CsScSeTe (Pmm2)

The formula and the starting structure were drawn at random, so another structure may well be more stable.

We optimised the atoms and lattice with plane-wave PBE in VASP, keeping the symmetry. We then ran the hybrid HSEsol (VASP) and r2SCAN (GPAW) on the result. For comparison we relaxed it with the machine-learned potential SevenNet-l3i5.

Computing times, on virtual CPUs of a shared server
Method | k-points | One run
PBE (VASP) | 9×8×5 | not given
r2SCAN (GPAW) | 9×8×5 | 6.8 min on 2 CPUs
HSEsol (VASP) | 5×5×3 | not given
SevenNet-l3i5 | n/a | under 1 s on 1 CPU
One run is the wall time to compute the 4-atom cell from scratch, at fixed geometry with those k-points, plus any analysis of its bands, orbitals and charges, which differs between methods.

A machine-learned potential finds that this structure, once disturbed, distorts and gains at least 91 meV per atom. Spin-orbit coupling is left out of the properties listed below, though the crystal holds Te.

Method | Band gap (eV) | Formation energy (eV/atom) | Volume per atom (Å³)
PBE | 1.40 | −1.208 | 44.37
HSEsol | 2.20 | n/a | n/a
SevenNet-l3i5 | n/a | −1.264 | 45.10
r2SCAN | 1.64 | n/a | n/a

In PBE the gap is indirect; the valence edge is mainly Te p; the conduction edge is mainly Sc d.

At 0 K, SevenNet-l3i5 finds almost no stiffness against one strain.

data_CsScSeTe
_symmetry_space_group_name_H-M 'Pmm2'
_symmetry_Int_Tables_number 25
_cell_length_a 4.412
_cell_length_b 4.712
_cell_length_c 8.536
_cell_angle_alpha 90
_cell_angle_beta 90
_cell_angle_gamma 90
loop_
_atom_site_label
_atom_site_fract_x
_atom_site_fract_y
_atom_site_fract_z
Sc1 0 0 0.9952
Se1 0.5 0 0.8328
Te1 0 0.5 0.1752
Cs1 0.5 0.5 0.5267

Cs has 2 Se at 3.52 and 2 Te at 3.72 Å; Sc has 2 Se at 2.61 and 2 Te at 2.81 Å.